Relaxed structures from a DFT study of W at the coincidence interface of Mo(110) with O-terminated α-quartz SiO2(0001)

They can include metastable forms and reference structures, such as a clean host or a free molecule. Learned potentials proposed many of the starting structures, and made any amorphous part.

A periodic cell (Mo100O72Si30W), relaxed in r2SCAN with the first 35 atoms held:
203
Lattice="-5.4572 7.7176 0 -11.8239 -5.1451 0 0.0711 -0.8247 23.7967" pbc="T T T"
Mo -11.497 -1.322 0.016
Mo -6.066 6.372 0.036
Mo -10.755 -3.882 0.142
Mo -14.227 -1.244 0.085
Mo -3.311 -1.147 0.101
Mo -9.755 1.146 0.109
Mo -10.728 4.047 0.104
Mo -8.928 -1.288 0.152
Mo -15.163 1.236 0.177
Mo -4.249 1.394 0.173
Mo -5.194 3.97 0.153
Si -12.531 -2.792 21.05
Si -7.523 -2.19 21.165
Si -2.848 -1.933 21.163
Si -14.877 1.474 21.179
Si -10.098 1.715 21.177
Si -5.642 1.717 21.191
O -11.284 -2.181 21.86
O -13.486 1.748 22.001
O -7.02 1.66 22.048
O -8.462 -3.113 22.134
O -4.182 -2.129 22.053
O -1.855 1.932 22.136
O -6.837 -1.115 22.19
O -10.925 0.724 22.181
O -9.459 2.805 22.216
O -1.784 -1.354 22.317
O -4.506 1.902 22.337
O -16.039 1.476 22.351
Mo -13.236 3.101 23.634
Mo -7.103 0.399 23.694
Mo -1.542 0.508 23.728
Mo -12.432 0.595 23.664
Mo -7.851 2.904 23.659
Mo -5.852 -2.061 23.792
Mo -11.585 2.619 2.143
Mo -11.58 -5.105 2.209
Mo -9.724 -2.567 2.227
Mo -13.321 0.014 2.231
Mo -10.666 0.044 2.244
Mo -7.889 -0.006 2.249
Mo -5.202 0.037 2.209
Mo -14.248 2.586 2.201
Mo -8.794 2.592 2.157
Mo -6.12 2.616 2.205
Mo -3.338 2.594 2.226
Mo -9.714 5.157 2.215
Mo -7.017 5.182 2.211
Mo -12.468 -2.543 2.256
Mo -7.019 -2.512 2.251
Mo -2.426 0.028 2.283
Mo -4.252 5.174 2.264
Mo -9.741 1.319 4.44
Mo -10.622 3.877 4.436
Mo -7.914 3.88 4.447
Mo -10.629 -3.839 4.474
Mo -14.267 -1.254 4.481
Mo -11.542 -1.279 4.482
Mo -6.079 -1.274 4.451
Mo -3.366 -1.256 4.463
Mo -8.834 -1.245 4.465
Mo -15.181 1.317 4.459
Mo -12.446 1.316 4.463
Mo -7.006 1.311 4.451
Mo -4.27 1.311 4.473
Mo -1.541 1.313 4.467
Mo -13.353 3.882 4.453
Mo -5.183 3.873 4.464
Mo -6.084 6.443 4.476
Mo -11.543 -5.102 6.687
Mo -9.723 -2.552 6.699
Mo -7 -2.553 6.671
Mo -12.45 -2.544 6.699
Mo -13.362 0.009 6.687
Mo -10.642 0.025 6.7
Mo -7.909 0.016 6.67
Mo -5.178 0.031 6.678
Mo -2.435 0.025 6.697
Mo -14.276 2.597 6.686
Mo -11.549 2.595 6.689
Mo -8.818 2.603 6.68
Mo -6.091 2.603 6.68
Mo -3.356 2.595 6.695
Mo -9.727 5.161 6.685
Mo -6.996 5.173 6.684
Mo -4.261 5.165 6.694
Mo -10.619 -3.811 8.928
Mo -14.283 -1.28 8.941
Mo -6.076 -1.29 8.901
Mo -3.369 -1.264 8.913
Mo -8.859 -1.238 8.914
W -15.18 1.312 8.906
Mo -12.453 1.307 8.884
Mo -9.715 1.308 8.922
Mo -7.014 1.332 8.894
Mo -4.221 1.279 8.899
Mo -10.623 3.869 8.942
Mo -7.926 3.895 8.945
Mo -5.171 3.9 8.936
Mo -6.085 6.46 8.877
Mo -11.563 -1.265 9.019
Mo -1.521 1.322 9.002
Mo -13.37 3.871 8.951
Mo -5.207 0.028 10.946
Mo -7.011 5.321 10.946
Mo -11.485 -5.121 11.026
Mo -7.88 0 10.963
Mo -5.972 2.438 11.045
Mo -11.534 2.461 10.953
Mo -7.117 -2.4 11.098
Mo -13.42 0.074 11.051
Mo -14.24 2.589 11.141
Mo -4.293 5.188 11.127
Mo -9.568 -2.482 11.233
Mo -10.808 -0.017 11.209
Mo -2.265 0.068 11.166
Mo -3.533 2.537 11.211
Mo -8.798 2.767 11.256
Mo -9.773 4.97 11.262
O -10.196 -4.118 12.516
O -14.702 -0.962 12.504
O -4.115 -0.844 12.498
O -8.932 0.816 12.567
O -12.718 2.715 12.701
O -7.191 2.859 12.71
O -5.81 5.078 12.679
O -5.892 -2.806 12.792
O -0.634 0.122 12.835
O -2.966 1.367 12.825
O -10.163 -1.371 12.88
O -12.435 -0.012 12.86
Si -13.576 -0.766 13.726
Si -9.303 -0.276 13.736
Si -3.682 0.192 13.693
Si -11.943 3.709 13.726
Si -6.463 3.969 13.658
Si -11.168 -4.709 13.761
O -13.045 -2.158 14.296
O -15.752 1.769 14.296
O -8.004 -0.906 14.469
O -10.75 2.956 14.529
O -5.289 3.24 14.491
O -4.93 0.666 14.595
O -2.637 -0.533 14.676
O -7.507 4.614 14.694
O -7.553 -3.458 14.813
O -10.202 0.407 14.882
O -14.187 -0.059 15.035
O -11.497 -3.925 15.134
Si -5.389 1.951 15.456
Si -7.8 -2.064 15.589
Si -15.216 1.033 15.623
Si -10.526 1.793 15.636
Si -8.058 5.844 15.566
Si -12.504 -2.778 15.675
O -4.075 -2.293 16.043
O -6.889 1.718 15.977
O -4.654 5.524 16.392
O -9.117 -2.186 16.486
O -11.859 1.574 16.488
O -11.681 -1.75 16.611
O -6.559 -1.746 16.553
O -1.895 1.823 16.591
O -14.42 1.957 16.688
O -9.335 2.177 16.652
O -4.47 2.242 16.729
O -7.148 6.169 16.85
Si -5.122 -1.981 17.222
Si -7.866 1.9 17.246
Si -10.335 -1.906 17.494
Si -13.044 1.826 17.536
Si -5.689 6.061 17.515
Si -3.101 2.327 17.551
O -4.71 -0.614 17.965
O -11.554 -5.381 18.051
O -14.734 -1.308 18.079
O -7.785 0.554 18.145
O -7.451 3.158 18.169
O -10.549 4.506 18.271
O -10.106 -0.555 18.355
O -12.791 3.201 18.355
O -10.424 -3.123 18.531
O -13.087 0.61 18.593
O -3.244 1.38 18.842
O -5.781 5.081 18.782
Si -10.953 -4.462 19.223
Si -8.78 -0.166 19.204
Si -13.914 -0.591 19.276
Si -4.085 0.078 19.273
Si -11.527 3.67 19.254
Si -6.686 3.898 19.381
O -8.202 -1.512 19.868
O -10.861 2.365 19.913
O -12.974 -1.694 19.954
O -3.007 -0.872 19.982
O -15.19 2.574 20.04
O -5.656 2.94 20.151
O -12.139 -4.15 20.265
O -5.29 0.41 20.302
O -14.863 0.033 20.433
O -8.986 0.828 20.436
O -6.404 -3.13 20.516
O -7.75 4.436 20.473

A periodic cell (Mo100O72Si30W), relaxed in r2SCAN with the first 35 atoms held:
203
Lattice="-5.4572 7.7176 0 -11.8239 -5.1451 0 0.0711 -0.8247 23.7967" pbc="T T T"
Mo -11.497 -1.322 0.016
Mo -6.066 6.372 0.036
Mo -10.755 -3.882 0.142
Mo -14.227 -1.244 0.085
Mo -3.311 -1.147 0.101
Mo -9.755 1.146 0.109
Mo -10.728 4.047 0.104
Mo -8.928 -1.288 0.152
Mo -15.163 1.236 0.177
Mo -4.249 1.394 0.173
Mo -5.194 3.97 0.153
Si -12.531 -2.792 21.05
Si -7.523 -2.19 21.165
Si -2.848 -1.933 21.163
Si -14.877 1.474 21.179
Si -10.098 1.715 21.177
Si -5.642 1.717 21.191
O -11.284 -2.181 21.86
O -13.486 1.748 22.001
O -7.02 1.66 22.048
O -8.462 -3.113 22.134
O -4.182 -2.129 22.053
O -1.855 1.932 22.136
O -6.837 -1.115 22.19
O -10.925 0.724 22.181
O -9.459 2.805 22.216
O -1.784 -1.354 22.317
O -4.506 1.902 22.337
O -16.039 1.476 22.351
Mo -13.236 3.101 23.634
Mo -7.103 0.399 23.694
Mo -1.542 0.508 23.728
Mo -12.432 0.595 23.664
Mo -7.851 2.904 23.659
Mo -5.852 -2.061 23.792
Mo -11.585 2.619 2.143
Mo -11.581 -5.105 2.209
Mo -9.724 -2.566 2.227
Mo -13.321 0.014 2.23
Mo -10.666 0.044 2.244
Mo -7.889 -0.005 2.249
Mo -5.203 0.037 2.209
Mo -14.248 2.586 2.201
Mo -8.794 2.592 2.157
Mo -6.12 2.616 2.205
Mo -3.338 2.594 2.226
Mo -9.714 5.157 2.215
Mo -7.018 5.182 2.211
Mo -12.468 -2.543 2.256
Mo -7.02 -2.512 2.251
Mo -2.427 0.029 2.283
Mo -4.252 5.175 2.264
Mo -6.081 -1.275 4.449
Mo -9.741 1.32 4.44
Mo -10.622 3.877 4.436
Mo -7.914 3.88 4.448
Mo -10.629 -3.838 4.473
Mo -14.267 -1.253 4.48
Mo -11.542 -1.278 4.481
Mo -3.366 -1.256 4.463
Mo -8.834 -1.245 4.465
Mo -15.182 1.317 4.46
Mo -12.446 1.317 4.463
Mo -7.006 1.312 4.451
Mo -4.271 1.311 4.471
Mo -1.542 1.314 4.466
Mo -13.354 3.882 4.454
Mo -5.183 3.874 4.465
Mo -6.085 6.445 4.477
Mo -11.544 -5.101 6.685
Mo -9.724 -2.552 6.699
Mo -7.001 -2.552 6.672
Mo -12.449 -2.543 6.697
Mo -13.361 0.009 6.685
Mo -10.643 0.026 6.7
Mo -7.91 0.017 6.67
Mo -5.179 0.031 6.677
Mo -2.437 0.026 6.698
Mo -14.277 2.596 6.687
Mo -11.55 2.595 6.689
Mo -8.819 2.604 6.681
Mo -6.091 2.604 6.681
Mo -3.356 2.598 6.694
Mo -9.727 5.161 6.684
Mo -6.996 5.174 6.685
Mo -4.261 5.168 6.695
Mo -10.618 -3.812 8.926
Mo -14.286 -1.278 8.941
Mo -6.075 -1.288 8.903
Mo -3.368 -1.267 8.912
Mo -8.86 -1.237 8.915
Mo -15.181 1.313 8.901
Mo -12.456 1.308 8.883
Mo -9.718 1.308 8.923
Mo -7.014 1.332 8.894
W -4.225 1.284 8.899
Mo -13.37 3.873 8.95
Mo -10.625 3.87 8.942
Mo -7.926 3.896 8.946
Mo -5.173 3.901 8.935
Mo -6.083 6.461 8.877
Mo -11.565 -1.264 9.019
Mo -1.518 1.324 9.001
Mo -7.009 5.323 10.944
Mo -11.487 -5.119 11.026
Mo -7.879 0.001 10.964
Mo -5.211 0.023 10.956
Mo -5.972 2.436 11.047
Mo -11.536 2.463 10.95
Mo -7.119 -2.401 11.1
Mo -13.418 0.074 11.051
Mo -14.242 2.584 11.141
Mo -4.292 5.197 11.128
Mo -9.57 -2.482 11.231
Mo -10.809 -0.018 11.211
Mo -2.265 0.074 11.166
Mo -3.532 2.54 11.214
Mo -8.803 2.765 11.253
Mo -9.776 4.969 11.264
O -10.2 -4.118 12.515
O -14.7 -0.955 12.505
O -4.107 -0.847 12.502
O -8.932 0.817 12.568
O -12.724 2.723 12.698
O -7.191 2.863 12.706
O -5.803 5.076 12.677
O -5.893 -2.803 12.795
O -0.637 0.116 12.838
O -2.964 1.369 12.827
O -10.165 -1.369 12.878
O -12.434 -0.003 12.864
Si -13.574 -0.761 13.727
Si -9.304 -0.276 13.736
Si -3.68 0.194 13.695
Si -11.945 3.71 13.726
Si -6.462 3.972 13.657
Si -11.171 -4.71 13.76
O -13.043 -2.153 14.295
O -15.752 1.77 14.297
O -8.006 -0.908 14.467
O -10.753 2.953 14.526
O -5.291 3.241 14.492
O -4.931 0.667 14.593
O -2.636 -0.527 14.683
O -7.508 4.62 14.688
O -7.554 -3.459 14.816
O -10.201 0.406 14.883
O -14.187 -0.057 15.037
O -11.499 -3.925 15.133
Si -5.391 1.951 15.456
Si -7.8 -2.064 15.59
Si -15.216 1.034 15.624
Si -10.527 1.793 15.635
Si -8.059 5.845 15.566
Si -12.505 -2.777 15.674
O -4.075 -2.294 16.042
O -6.891 1.718 15.976
O -4.655 5.525 16.392
O -9.117 -2.184 16.487
O -11.86 1.573 16.488
O -11.681 -1.75 16.611
O -6.559 -1.744 16.552
O -1.898 1.826 16.589
O -14.421 1.958 16.69
O -9.336 2.179 16.651
O -4.472 2.242 16.729
O -7.15 6.164 16.852
Si -5.122 -1.981 17.221
Si -7.868 1.9 17.246
Si -10.336 -1.906 17.495
Si -13.045 1.826 17.536
Si -5.689 6.06 17.516
Si -3.102 2.328 17.55
O -4.709 -0.615 17.965
O -11.556 -5.382 18.051
O -14.736 -1.308 18.08
O -7.788 0.554 18.144
O -7.451 3.158 18.168
O -10.55 4.506 18.27
O -10.108 -0.556 18.357
O -12.791 3.2 18.355
O -10.425 -3.124 18.531
O -13.088 0.609 18.594
O -3.244 1.379 18.841
O -5.78 5.08 18.784
Si -10.953 -4.463 19.223
Si -8.78 -0.166 19.204
Si -13.915 -0.591 19.276
Si -4.085 0.078 19.272
Si -11.527 3.671 19.254
Si -6.686 3.898 19.381
O -8.203 -1.512 19.868
O -10.86 2.365 19.913
O -12.974 -1.694 19.953
O -3.007 -0.872 19.982
O -15.191 2.574 20.039
O -5.657 2.94 20.151
O -12.139 -4.15 20.265
O -5.29 0.411 20.302
O -14.863 0.032 20.434
O -8.986 0.828 20.436
O -6.403 -3.129 20.516
O -7.751 4.436 20.472

A periodic cell (Mo100O72Si30W), relaxed in r2SCAN with the first 35 atoms held:
203
Lattice="-5.4572 7.7176 0 -11.8239 -5.1451 0 0.0711 -0.8247 23.7967" pbc="T T T"
Mo -11.497 -1.322 0.016
Mo -6.066 6.372 0.036
Mo -10.755 -3.882 0.142
Mo -14.227 -1.244 0.085
Mo -3.311 -1.147 0.101
Mo -9.755 1.146 0.109
Mo -10.728 4.047 0.104
Mo -8.928 -1.288 0.152
Mo -15.163 1.236 0.177
Mo -4.249 1.394 0.173
Mo -5.194 3.97 0.153
Si -12.531 -2.792 21.05
Si -7.523 -2.19 21.165
Si -2.848 -1.933 21.163
Si -14.877 1.474 21.179
Si -10.098 1.715 21.177
Si -5.642 1.717 21.191
O -11.284 -2.181 21.86
O -13.486 1.748 22.001
O -7.02 1.66 22.048
O -8.462 -3.113 22.134
O -4.182 -2.129 22.053
O -1.855 1.932 22.136
O -6.837 -1.115 22.19
O -10.925 0.724 22.181
O -9.459 2.805 22.216
O -1.784 -1.354 22.317
O -4.506 1.902 22.337
O -16.039 1.476 22.351
Mo -13.236 3.101 23.634
Mo -7.103 0.399 23.694
Mo -1.542 0.508 23.728
Mo -12.432 0.595 23.664
Mo -7.851 2.904 23.659
Mo -5.852 -2.061 23.792
Mo -11.585 2.619 2.143
Mo -11.581 -5.105 2.209
Mo -9.724 -2.567 2.227
Mo -13.321 0.014 2.231
Mo -10.666 0.044 2.244
Mo -7.889 -0.006 2.249
Mo -5.203 0.037 2.209
Mo -14.247 2.586 2.201
Mo -8.794 2.592 2.157
Mo -6.119 2.616 2.205
Mo -3.338 2.594 2.226
Mo -9.714 5.157 2.215
Mo -7.018 5.182 2.21
Mo -12.468 -2.542 2.256
Mo -7.019 -2.512 2.251
Mo -2.427 0.028 2.283
Mo -4.252 5.175 2.264
Mo -9.741 1.319 4.44
Mo -7.005 1.313 4.449
Mo -10.622 3.877 4.437
Mo -7.914 3.88 4.447
Mo -10.629 -3.84 4.472
Mo -14.268 -1.254 4.481
Mo -11.542 -1.279 4.482
Mo -6.08 -1.274 4.45
Mo -3.366 -1.256 4.463
Mo -8.834 -1.245 4.464
Mo -15.182 1.317 4.46
Mo -12.446 1.316 4.463
Mo -4.271 1.311 4.472
Mo -1.542 1.314 4.466
Mo -13.354 3.882 4.454
Mo -5.183 3.875 4.465
Mo -6.085 6.444 4.477
Mo -11.544 -5.101 6.686
Mo -9.724 -2.553 6.698
Mo -7 -2.552 6.672
Mo -12.451 -2.544 6.698
Mo -13.361 0.009 6.685
Mo -10.641 0.026 6.702
Mo -7.908 0.017 6.669
Mo -5.178 0.032 6.678
Mo -2.436 0.026 6.697
Mo -14.276 2.595 6.687
Mo -11.55 2.596 6.689
Mo -8.818 2.604 6.68
Mo -6.091 2.603 6.68
Mo -3.356 2.597 6.696
Mo -9.727 5.162 6.685
Mo -6.996 5.174 6.684
Mo -4.261 5.167 6.695
Mo -10.617 -3.812 8.928
Mo -14.286 -1.277 8.939
Mo -6.077 -1.288 8.901
Mo -3.367 -1.263 8.913
W -8.857 -1.24 8.913
Mo -15.181 1.313 8.901
Mo -12.455 1.308 8.884
Mo -9.717 1.312 8.922
Mo -7.016 1.332 8.896
Mo -4.221 1.279 8.9
Mo -10.623 3.87 8.943
Mo -7.925 3.896 8.945
Mo -5.173 3.9 8.934
Mo -6.082 6.461 8.876
Mo -11.566 -1.265 9.018
Mo -1.52 1.324 9.002
Mo -13.369 3.871 8.95
Mo -5.209 0.029 10.948
Mo -7.009 5.321 10.943
Mo -11.487 -5.119 11.027
Mo -7.876 0.007 10.973
Mo -5.97 2.441 11.045
Mo -11.535 2.461 10.951
Mo -7.118 -2.397 11.1
Mo -13.418 0.074 11.05
Mo -14.24 2.584 11.143
Mo -4.291 5.196 11.127
Mo -9.57 -2.483 11.236
Mo -10.809 -0.021 11.21
Mo -2.264 0.071 11.166
Mo -3.532 2.539 11.21
Mo -8.796 2.77 11.258
Mo -9.769 4.974 11.259
O -10.199 -4.122 12.517
O -14.699 -0.959 12.504
O -4.116 -0.843 12.499
O -8.94 0.821 12.572
O -12.725 2.718 12.7
O -7.189 2.856 12.713
O -5.804 5.072 12.674
O -5.894 -2.808 12.788
O -0.637 0.115 12.839
O -2.965 1.368 12.824
O -10.165 -1.371 12.882
O -12.433 -0.005 12.862
Si -13.573 -0.763 13.726
Si -9.307 -0.274 13.738
Si -3.683 0.195 13.693
Si -11.946 3.709 13.725
Si -6.461 3.97 13.658
Si -11.171 -4.712 13.762
O -13.04 -2.155 14.294
O -15.753 1.766 14.298
O -8.006 -0.903 14.469
O -10.753 2.954 14.526
O -5.289 3.245 14.496
O -4.932 0.67 14.593
O -2.64 -0.528 14.679
O -7.508 4.62 14.687
O -7.554 -3.455 14.812
O -10.206 0.406 14.886
O -14.185 -0.059 15.036
O -11.499 -3.927 15.135
Si -5.39 1.953 15.457
Si -7.8 -2.062 15.589
Si -15.215 1.031 15.625
Si -10.528 1.794 15.636
Si -8.059 5.846 15.565
Si -12.505 -2.778 15.674
O -4.074 -2.294 16.043
O -6.891 1.719 15.976
O -4.652 5.522 16.395
O -9.117 -2.184 16.487
O -11.86 1.577 16.49
O -11.681 -1.752 16.611
O -6.558 -1.744 16.551
O -1.899 1.826 16.587
O -9.336 2.18 16.65
O -14.421 1.957 16.689
O -4.473 2.241 16.732
O -7.147 6.167 16.848
Si -5.122 -1.981 17.222
Si -7.868 1.901 17.246
Si -10.336 -1.907 17.495
Si -13.046 1.827 17.538
Si -5.689 6.06 17.516
Si -3.102 2.328 17.551
O -4.708 -0.614 17.965
O -11.555 -5.382 18.05
O -14.735 -1.308 18.08
O -7.788 0.554 18.143
O -7.452 3.158 18.169
O -10.551 4.506 18.27
O -10.108 -0.556 18.357
O -12.793 3.201 18.357
O -10.423 -3.124 18.531
O -13.088 0.61 18.594
O -3.242 1.379 18.842
O -5.783 5.082 18.784
Si -10.953 -4.463 19.222
Si -8.78 -0.166 19.204
Si -13.915 -0.591 19.276
Si -4.084 0.078 19.273
Si -11.528 3.671 19.255
Si -6.687 3.898 19.381
O -8.202 -1.512 19.867
O -10.86 2.365 19.913
O -12.974 -1.694 19.953
O -3.006 -0.873 19.982
O -15.191 2.574 20.039
O -5.657 2.94 20.151
O -12.139 -4.15 20.265
O -5.29 0.411 20.302
O -14.863 0.032 20.434
O -8.986 0.828 20.436
O -6.403 -3.129 20.517
O -7.751 4.435 20.473

A periodic cell (Mo100O72Si30W), relaxed in r2SCAN with the first 35 atoms held:
203
Lattice="-5.4572 7.7176 0 -11.8239 -5.1451 0 0.0711 -0.8247 23.7967" pbc="T T T"
Mo -11.497 -1.322 0.016
Mo -6.066 6.372 0.036
Mo -10.755 -3.882 0.142
Mo -14.227 -1.244 0.085
Mo -3.311 -1.147 0.101
Mo -9.755 1.146 0.109
Mo -10.728 4.047 0.104
Mo -8.928 -1.288 0.152
Mo -15.163 1.236 0.177
Mo -4.249 1.394 0.173
Mo -5.194 3.97 0.153
Si -12.531 -2.792 21.05
Si -7.523 -2.19 21.165
Si -2.848 -1.933 21.163
Si -14.877 1.474 21.179
Si -10.098 1.715 21.177
Si -5.642 1.717 21.191
O -11.284 -2.181 21.86
O -13.486 1.748 22.001
O -7.02 1.66 22.048
O -8.462 -3.113 22.134
O -4.182 -2.129 22.053
O -1.855 1.932 22.136
O -6.837 -1.115 22.19
O -10.925 0.724 22.181
O -9.459 2.805 22.216
O -1.784 -1.354 22.317
O -4.506 1.902 22.337
O -16.039 1.476 22.351
Mo -13.236 3.101 23.634
Mo -7.103 0.399 23.694
Mo -1.542 0.508 23.728
Mo -12.432 0.595 23.664
Mo -7.851 2.904 23.659
Mo -5.852 -2.061 23.792
Mo -11.586 2.619 2.144
Mo -11.581 -5.105 2.209
Mo -9.724 -2.566 2.227
Mo -13.322 0.014 2.231
Mo -10.666 0.044 2.244
Mo -7.89 -0.005 2.249
Mo -5.203 0.037 2.209
Mo -14.248 2.586 2.201
Mo -8.795 2.591 2.157
Mo -6.12 2.617 2.205
Mo -3.339 2.594 2.226
Mo -9.715 5.158 2.215
Mo -7.018 5.182 2.211
Mo -12.469 -2.542 2.256
Mo -7.02 -2.511 2.252
Mo -2.427 0.029 2.283
Mo -4.252 5.175 2.264
Mo -9.742 1.32 4.44
Mo -10.623 3.877 4.437
Mo -7.916 3.88 4.447
Mo -10.629 -3.837 4.472
Mo -14.269 -1.253 4.482
Mo -11.543 -1.278 4.481
Mo -6.08 -1.273 4.451
Mo -3.367 -1.255 4.463
Mo -8.834 -1.244 4.466
Mo -15.183 1.318 4.461
Mo -12.447 1.317 4.462
Mo -7.007 1.313 4.45
Mo -4.271 1.311 4.473
Mo -1.542 1.315 4.466
Mo -13.354 3.883 4.454
Mo -5.183 3.875 4.465
Mo -6.085 6.445 4.475
Mo -11.545 -5.1 6.684
Mo -9.725 -2.552 6.699
Mo -7.001 -2.551 6.672
Mo -12.451 -2.542 6.697
Mo -13.362 0.01 6.686
Mo -10.644 0.026 6.7
Mo -7.91 0.017 6.67
Mo -5.18 0.032 6.678
Mo -2.437 0.027 6.698
Mo -14.276 2.598 6.687
Mo -11.551 2.596 6.689
Mo -8.82 2.603 6.681
Mo -6.092 2.603 6.68
Mo -3.357 2.598 6.696
Mo -9.729 5.162 6.685
Mo -6.998 5.173 6.682
Mo -4.263 5.167 6.697
Mo -10.621 -3.812 8.927
Mo -14.286 -1.276 8.941
Mo -6.078 -1.289 8.901
Mo -3.369 -1.264 8.912
Mo -8.861 -1.236 8.914
Mo -15.181 1.315 8.902
Mo -12.456 1.308 8.883
Mo -9.719 1.31 8.923
Mo -7.016 1.334 8.895
Mo -4.224 1.28 8.9
Mo -13.371 3.873 8.95
Mo -10.625 3.87 8.942
Mo -7.927 3.898 8.947
Mo -5.175 3.901 8.935
W -6.085 6.463 8.877
Mo -11.566 -1.264 9.02
Mo -1.522 1.326 9
Mo -5.211 0.029 10.947
Mo -11.486 -5.116 11.034
Mo -7.88 0.003 10.962
Mo -5.973 2.44 11.045
Mo -11.538 2.462 10.951
Mo -7.014 5.318 10.96
Mo -7.119 -2.4 11.099
Mo -13.42 0.076 11.052
Mo -14.241 2.586 11.143
Mo -4.294 5.195 11.13
Mo -9.57 -2.482 11.233
Mo -10.812 -0.02 11.212
Mo -2.259 0.071 11.165
Mo -3.535 2.541 11.209
Mo -8.802 2.763 11.252
Mo -9.777 4.972 11.261
O -10.191 -4.114 12.521
O -14.705 -0.96 12.504
O -4.118 -0.844 12.498
O -8.929 0.819 12.569
O -12.724 2.719 12.701
O -7.19 2.867 12.707
O -5.799 5.08 12.686
O -5.894 -2.806 12.794
O -0.63 0.122 12.846
O -2.962 1.362 12.818
O -10.165 -1.367 12.879
O -12.438 -0.008 12.864
Si -13.578 -0.767 13.727
Si -9.302 -0.274 13.736
Si -3.68 0.191 13.691
Si -11.946 3.709 13.727
Si -6.46 3.972 13.661
Si -11.162 -4.706 13.767
O -13.043 -2.158 14.295
O -15.744 1.773 14.301
O -8.004 -0.908 14.466
O -10.753 2.953 14.527
O -5.289 3.24 14.495
O -4.926 0.668 14.595
O -2.636 -0.532 14.676
O -7.509 4.615 14.692
O -7.553 -3.459 14.817
O -10.2 0.407 14.883
O -14.189 -0.063 15.038
O -11.492 -3.922 15.139
Si -5.388 1.95 15.458
Si -7.8 -2.063 15.59
Si -15.214 1.032 15.626
Si -10.525 1.793 15.635
Si -8.059 5.844 15.566
Si -12.504 -2.777 15.676
O -4.076 -2.292 16.042
O -6.888 1.714 15.978
O -4.655 5.525 16.393
O -9.118 -2.181 16.486
O -11.856 1.571 16.492
O -11.682 -1.748 16.613
O -6.559 -1.743 16.554
O -1.896 1.825 16.59
O -9.333 2.181 16.648
O -14.417 1.953 16.693
O -4.471 2.244 16.732
O -7.149 6.166 16.85
Si -5.122 -1.979 17.222
Si -7.866 1.9 17.246
Si -10.337 -1.905 17.495
Si -13.041 1.826 17.539
Si -5.689 6.061 17.516
Si -3.1 2.329 17.552
O -11.558 -5.38 18.05
O -4.707 -0.611 17.963
O -14.733 -1.306 18.079
O -7.788 0.554 18.145
O -7.45 3.158 18.169
O -10.549 4.51 18.272
O -10.109 -0.555 18.358
O -12.789 3.201 18.355
O -10.422 -3.124 18.529
O -13.083 0.61 18.598
O -3.242 1.381 18.844
O -5.781 5.082 18.783
Si -10.953 -4.462 19.222
Si -8.78 -0.167 19.205
Si -13.913 -0.591 19.277
Si -4.084 0.079 19.273
Si -11.525 3.672 19.255
Si -6.685 3.899 19.381
O -8.201 -1.513 19.867
O -10.858 2.366 19.912
O -12.973 -1.695 19.953
O -3.007 -0.872 19.982
O -15.191 2.573 20.038
O -5.657 2.94 20.151
O -12.138 -4.149 20.265
O -5.29 0.411 20.301
O -14.862 0.032 20.434
O -8.986 0.827 20.438
O -6.403 -3.13 20.518
O -7.751 4.436 20.472
